Relaxed point defects in CdPb3S4 (R-3m)

Each is one defect in a periodic cell, named by the atoms that it adds and removes. Nearby atoms may have rearranged, and its site needn't be the most stable one. Unless it was free, the lattice is the bulk crystal's, which may come from another functional.

Cd in place of one S atom (Cd8Pb21S27, charge -2), relaxed in r2SCAN+rVV10:
56
Lattice="-10.2672 -3.5567 0 -8.2138 7.1133 0 -2.0534 -1.1856 -13.4426" pbc="T T T"
Cd -14.41 -1.176 -13.433
Cd -6.364 -1.084 -13.257
Cd -12.29 2.129 -13.257
Cd -12.134 -4.609 -13.22
Cd -12.329 4.73 -12.366
S -8.405 -2.489 -11.974
S -10.044 1.05 -11.981
S -12.348 -2.127 -11.91
S -18.299 1.114 -11.915
S -14.517 1.104 -11.927
S -6.21 1.346 -11.899
Pb -4.081 -0.003 -10.392
Pb -14.356 3.616 -10.363
Pb -10.286 3.616 -10.423
Pb -10.295 -3.542 -10.162
Pb -8.192 0.01 -10.18
Pb -12.309 0.105 -10.198
Pb -16.421 0.015 -10.148
S -10.346 5.821 -8.552
S -14.243 -1.314 -8.546
S -8.338 2.349 -8.492
S -16.431 2.487 -8.511
S -10.294 -1.168 -8.449
S -6.099 -1.222 -8.432
S -12.364 2.471 -8.42
Pb -12.341 -2.408 -6.76
Pb -14.368 1.202 -6.772
Pb -12.32 4.754 -6.757
Pb -8.225 4.782 -6.758
Pb -8.171 -2.343 -6.732
Pb -10.28 1.225 -6.721
Pb -6.181 1.189 -6.736
S -12.386 -0.067 -5.063
S -8.208 0.021 -5.07
S -14.347 3.489 -5.024
S -6.218 3.577 -5.022
S -10.26 -3.579 -4.908
S -4.149 0.032 -4.893
S -10.194 3.584 -4.916
Pb -10.305 -1.21 -3.211
Pb -6.13 -1.196 -3.228
Pb -16.451 2.347 -3.21
Pb -12.31 2.382 -3.228
Pb -8.205 2.385 -3.222
Pb -4.088 2.363 -3.22
Pb -10.253 5.93 -3.123
S -12.417 4.654 -1.558
S -2.066 1.267 -1.519
S -8.14 4.675 -1.529
S -8.301 -2.371 -1.431
S -6.121 1.126 -1.441
S -14.359 1.193 -1.438
S -10.269 1.192 -1.428
Cd -8.216 -0.012 -0.026
Cd -14.348 3.535 -0.004
Cd -6.138 3.588 -0.012

Cd in place of one S atom (Cd8Pb21S27, charge -4), relaxed in r2SCAN+rVV10:
56
Lattice="-10.2672 -3.5567 0 -8.2138 7.1133 0 -2.0534 -1.1856 -13.4426" pbc="T T T"
Cd -10.24 -1.207 -13.432
Cd -6.264 -1.156 -13.356
Cd -14.4 -1.134 -13.424
Cd -12.272 2.209 -13.417
Cd -16.472 2.341 -13.424
Cd -8.171 2.387 -13.403
Cd -12.256 -4.628 -13.32
Cd -12.33 4.677 -12.333
S -8.375 -2.496 -11.97
S -10.081 1.047 -11.956
S -14.468 1.096 -11.996
S -12.335 -2.131 -11.915
S -18.332 1.166 -11.916
S -6.216 1.356 -11.895
Pb -4.089 -0.167 -10.392
Pb -14.211 3.625 -10.273
Pb -10.411 3.636 -10.321
Pb -10.284 -3.536 -10.203
Pb -16.408 0.049 -10.202
Pb -8.169 -0.001 -10.228
Pb -12.336 0.084 -10.239
S -14.282 -1.227 -8.49
S -10.346 5.878 -8.531
S -6.109 -1.268 -8.382
S -10.296 -1.123 -8.425
S -8.143 2.26 -8.426
S -16.607 2.449 -8.364
S -12.332 2.472 -8.395
Pb -12.35 -2.394 -6.767
Pb -14.393 1.18 -6.814
Pb -6.142 1.173 -6.773
Pb -8.224 -2.376 -6.716
Pb -10.234 1.261 -6.724
Pb -12.291 4.773 -6.675
Pb -8.275 4.755 -6.739
S -12.382 -0.058 -5.118
S -8.254 0.063 -5.137
S -14.307 3.53 -5.075
S -6.207 3.623 -5.08
S -10.342 -3.624 -4.863
S -4.027 -0.036 -4.783
S -10.234 3.628 -4.74
Pb -10.29 -1.169 -3.269
Pb -6.186 -1.206 -3.273
Pb -16.42 2.36 -3.25
Pb -12.342 2.335 -3.249
Pb -8.153 2.363 -3.236
Pb -4.109 2.386 -3.249
Pb -10.292 5.905 -2.88
S -12.649 4.577 -1.663
S -12.324 -2.041 -1.61
S -7.925 4.61 -1.601
S -10.2 1.205 -1.466
S -8.347 -2.347 -1.44
S -6.086 1.106 -1.426
S -14.381 1.187 -1.445

Cd in place of one S atom (Cd8Pb21S27, charge +3, atomic moments summing to 0.6 μB), relaxed in r2SCAN+rVV10:
56
Lattice="-10.2672 -3.5567 0 -8.2138 7.1133 0 -2.0534 -1.1856 -13.4426" pbc="T T T"
Cd -14.421 -1.264 -13.408
Cd -10.274 -1.176 -13.423
Cd -16.336 2.365 -13.389
Cd -8.261 2.45 -13.42
Cd -12.29 4.785 -12.899
S -12.291 -2.366 -11.959
S -10.288 1.193 -11.988
S -6.201 1.19 -11.964
S -8.244 -2.38 -11.914
S -14.387 1.077 -11.95
S -18.446 1.181 -11.927
Pb -10.271 -3.522 -10.152
Pb -16.432 0.019 -10.189
Pb -12.304 0 -10.175
Pb -8.246 0.014 -10.164
Pb -4.108 -0.002 -10.242
Pb -14.339 3.588 -10.218
Pb -10.302 3.618 -10.236
S -8.367 2.469 -8.561
S -14.391 -1.326 -8.541
S -6.181 -1.193 -8.513
S -16.275 2.428 -8.535
S -10.259 -1.192 -8.429
S -12.314 2.358 -8.438
S -10.277 5.938 -8.434
Pb -12.316 -2.383 -6.702
Pb -8.212 -2.379 -6.717
Pb -14.354 1.171 -6.69
Pb -10.295 1.196 -6.709
Pb -6.178 1.192 -6.711
Pb -12.329 4.76 -6.733
Pb -8.223 4.753 -6.686
S -10.273 -3.574 -4.981
S -4.145 0.069 -5.032
S -10.27 3.584 -5.017
S -12.298 0.054 -4.869
S -14.403 3.496 -4.947
S -6.145 3.526 -4.93
S -8.171 -0.015 -4.836
Pb -6.099 -1.154 -3.292
Pb -8.296 2.374 -3.258
Pb -10.27 -1.29 -3.239
Pb -16.398 2.344 -3.208
Pb -12.343 2.333 -3.208
Pb -4.125 2.38 -3.198
Pb -10.273 5.927 -3.226
S -8.007 -2.31 -1.487
S -10.301 1.021 -1.521
S -6.301 1.285 -1.506
S -14.385 1.206 -1.431
S -2.067 1.051 -1.241
S -8.356 4.892 -1.24
S -12.118 4.847 -1.108
Cd -9.813 -3.321 -0.019
Cd -4.541 0.23 -0.005
Cd -10.309 3.073 -0.019

Cd in place of one S atom (Cd8Pb21S27, charge -1, atomic moments summing to 0.5 μB), loosely relaxed in r2SCAN+rVV10:
56
Lattice="-10.2672 -3.5567 0 -8.2138 7.1133 0 -2.0534 -1.1856 -13.4426" pbc="T T T"
Cd -14.421 -1.203 -13.426
Cd -6.347 -1.067 -13.377
Cd -16.394 2.356 -13.43
Cd -8.217 2.414 -13.44
Cd -12.155 -4.588 -13.319
Cd -12.311 2.091 -13.237
Cd -12.31 4.662 -12.35
S -8.3 -2.432 -11.992
S -10.06 1.047 -11.969
S -18.374 1.162 -11.954
S -12.316 -2.185 -11.941
S -14.533 1.063 -11.939
S -6.223 1.272 -11.939
Pb -4.077 -0.018 -10.385
Pb -14.334 3.563 -10.307
Pb -10.287 3.575 -10.321
Pb -10.28 -3.54 -10.201
Pb -16.442 -0.013 -10.192
Pb -8.194 -0.018 -10.192
Pb -12.321 0.062 -10.203
S -14.304 -1.297 -8.546
S -10.3 -1.179 -8.454
S -8.368 2.377 -8.505
S -16.386 2.459 -8.526
S -10.304 5.878 -8.538
S -6.088 -1.232 -8.443
S -12.339 2.45 -8.444
Pb -12.338 -2.386 -6.742
Pb -8.185 -2.343 -6.721
Pb -14.372 1.178 -6.728
Pb -10.279 1.203 -6.699
Pb -6.176 1.187 -6.718
Pb -12.312 4.763 -6.749
Pb -8.21 4.777 -6.732
S -12.365 -0.017 -5.006
S -8.226 0.026 -5.024
S -14.343 3.514 -5.036
S -6.193 3.574 -5.01
S -10.259 -3.561 -4.942
S -4.146 0.045 -4.938
S -10.213 3.584 -4.939
Pb -10.305 -1.204 -3.218
Pb -6.131 -1.19 -3.235
Pb -16.447 2.355 -3.2
Pb -12.322 2.406 -3.193
Pb -8.233 2.405 -3.205
Pb -4.086 2.375 -3.22
Pb -10.263 5.923 -3.14
S -6.153 1.174 -1.477
S -2.085 1.21 -1.461
S -8.157 4.747 -1.498
S -12.403 4.751 -1.516
S -8.258 -2.356 -1.444
S -14.367 1.193 -1.442
S -10.279 1.19 -1.437
Cd -8.189 -0.011 -0.01

Pb in place of one S atom (Cd7Pb22S27, charge -2), relaxed in r2SCAN+rVV10:
56
Lattice="-10.2672 -3.5567 0 -8.2138 7.1133 0 -2.0534 -1.1856 -13.4426" pbc="T T T"
Cd -12.125 -4.587 -13.36
Cd -14.409 -1.178 -13.416
Cd -10.249 -1.197 -13.428
Cd -6.376 -1.072 -13.357
Cd -12.28 2.092 -13.39
Cd -16.423 2.349 -13.418
Cd -8.201 2.401 -13.413
Pb -12.324 4.707 -12.414
S -8.324 -2.448 -11.976
S -14.433 1.091 -11.993
S -10.134 1.087 -11.961
S -18.372 1.195 -11.96
S -12.325 -2.225 -11.948
S -6.231 1.295 -11.927
Pb -4.102 -0.068 -10.252
Pb -10.267 -3.527 -10.191
Pb -16.425 0.033 -10.194
Pb -12.336 0.04 -10.202
Pb -8.207 0.02 -10.192
Pb -14.301 3.608 -10.212
Pb -10.336 3.618 -10.225
S -14.326 -1.174 -8.474
S -12.332 2.441 -8.471
S -10.327 5.911 -8.534
S -6.123 -1.247 -8.428
S -10.297 -1.147 -8.425
S -8.149 2.294 -8.42
S -16.55 2.396 -8.403
Pb -14.388 1.184 -6.771
Pb -12.344 -2.38 -6.726
Pb -8.224 -2.386 -6.708
Pb -10.247 1.226 -6.708
Pb -6.148 1.179 -6.739
Pb -8.246 4.748 -6.723
Pb -12.299 4.753 -6.672
S -12.357 -0.047 -5.09
S -8.246 0.032 -5.133
S -6.2 3.612 -5.083
S -14.323 3.559 -5.046
S -10.314 -3.593 -4.907
S -4.046 -0.034 -4.856
S -10.252 3.614 -4.817
Pb -10.289 -1.198 -3.264
Pb -6.158 -1.206 -3.267
Pb -16.421 2.332 -3.229
Pb -12.348 2.343 -3.223
Pb -8.189 2.369 -3.249
Pb -4.097 2.379 -3.227
Pb -10.282 5.905 -3
S -12.328 -2.109 -1.596
S -12.567 4.618 -1.636
S -8.001 4.627 -1.596
S -8.284 -2.339 -1.472
S -10.212 1.19 -1.468
S -14.384 1.186 -1.449
S -6.125 1.152 -1.449

Pb in place of one S atom (Cd7Pb22S27, charge -1, atomic moments summing to 0.6 μB), relaxed in r2SCAN+rVV10:
56
Lattice="-10.2672 -3.5567 0 -8.2138 7.1133 0 -2.0534 -1.1856 -13.4426" pbc="T T T"
Cd -14.415 -1.192 -13.424
Cd -10.257 -1.193 -13.436
Cd -16.397 2.354 -13.424
Cd -8.215 2.416 -13.429
Cd -12.094 -4.58 -13.327
Cd -6.4 -1.045 -13.333
Cd -12.287 2.059 -13.349
Pb -12.323 4.705 -12.403
S -8.329 -2.446 -11.973
S -14.453 1.101 -11.967
S -10.125 1.091 -11.965
S -18.364 1.171 -11.956
S -12.33 -2.222 -11.948
S -6.223 1.295 -11.93
Pb -4.106 0.011 -10.261
Pb -10.28 -3.523 -10.179
Pb -16.426 0.022 -10.192
Pb -12.325 0.049 -10.187
Pb -8.214 0.013 -10.186
Pb -14.373 3.593 -10.211
Pb -10.266 3.588 -10.224
S -14.317 -1.251 -8.507
S -16.452 2.429 -8.482
S -12.335 2.434 -8.47
S -8.263 2.356 -8.468
S -10.315 5.891 -8.526
S -10.291 -1.167 -8.44
S -6.133 -1.224 -8.438
Pb -12.334 -2.387 -6.721
Pb -8.201 -2.365 -6.703
Pb -14.369 1.187 -6.736
Pb -10.27 1.208 -6.696
Pb -6.168 1.181 -6.712
Pb -12.316 4.749 -6.713
Pb -8.223 4.766 -6.715
S -12.359 -0.044 -5.058
S -8.232 0.019 -5.098
S -6.194 3.593 -5.054
S -14.331 3.526 -5.039
S -10.29 -3.58 -4.922
S -4.113 0.005 -4.917
S -10.226 3.604 -4.907
Pb -6.141 -1.202 -3.251
Pb -10.291 -1.214 -3.24
Pb -16.426 2.337 -3.217
Pb -12.338 2.363 -3.223
Pb -8.207 2.374 -3.242
Pb -4.09 2.374 -3.217
Pb -10.267 5.91 -3.098
S -2.065 1.349 -1.565
S -12.482 4.656 -1.6
S -8.083 4.657 -1.584
S -8.261 -2.347 -1.459
S -14.37 1.191 -1.452
S -10.237 1.176 -1.462
S -6.144 1.161 -1.459
